Relaxed crystal structures

CsRbP3 (Fmmm), relaxed in r2SCAN:
{"group": "Fmmm", "cell": {"a": 8.973, "b": 9.862, "c": 15.554}, "sites": [["Cs", "8f", 0.25, 0.25, 0.25], ["Rb", "8h", 0, 0.2238, 0], ["P", "8i", 0, 0, 0.3614], ["P", "16n", 0.208, 0, 0.4307]]}

Rb3InP2 (Ibam), relaxed in r2SCAN:
{"group": "Ibam", "cell": {"a": 14.98, "b": 8.01, "c": 6.939}, "sites": [["In", "4a", 0, 0, 0.25], ["Rb", "4b", 0.5, 0, 0.25], ["Rb", "8j", 0.3189, 0.2929, 0], ["P", "8j", 0.093, 0.1801, 0]]}

Rb3AlP2 (Ibam), relaxed in r2SCAN:
{"group": "Ibam", "cell": {"a": 14.683, "b": 7.984, "c": 6.554}, "sites": [["Al", "4a", 0, 0, 0.25], ["Rb", "4b", 0.5, 0, 0.25], ["Rb", "8j", 0.32, 0.2914, 0], ["P", "8j", 0.0852, 0.167, 0]]}

Rb3GaP2 (Immm), relaxed in r2SCAN:
{"group": "Immm", "cell": {"a": 15.427, "b": 9.829, "c": 5.644}, "sites": [["Ga", "4e", 0.0951, 0, 0], ["P", "4e", 0.2404, 0, 0], ["P", "4g", 0, 0.1882, 0], ["Rb", "8n", 0.356, 0.2969, 0], ["Rb", "4f", 0.1293, 0.5, 0]]}

Rb3YP2 (Ibam), relaxed in r2SCAN:
{"group": "Ibam", "cell": {"a": 15.372, "b": 8.165, "c": 7.226}, "sites": [["Y", "4a", 0, 0, 0.25], ["Rb", "4b", 0.5, 0, 0.25], ["Rb", "8j", 0.3085, 0.2897, 0], ["P", "8j", 0.0941, 0.1845, 0]]}

Rb3ScP2 (Ibam), relaxed in r2SCAN:
{"group": "Ibam", "cell": {"a": 15.04, "b": 8.099, "c": 6.877}, "sites": [["Sc", "4a", 0, 0, 0.25], ["Rb", "4b", 0.5, 0, 0.25], ["Rb", "8j", 0.3128, 0.2898, 0], ["P", "8j", 0.0899, 0.1764, 0]]}
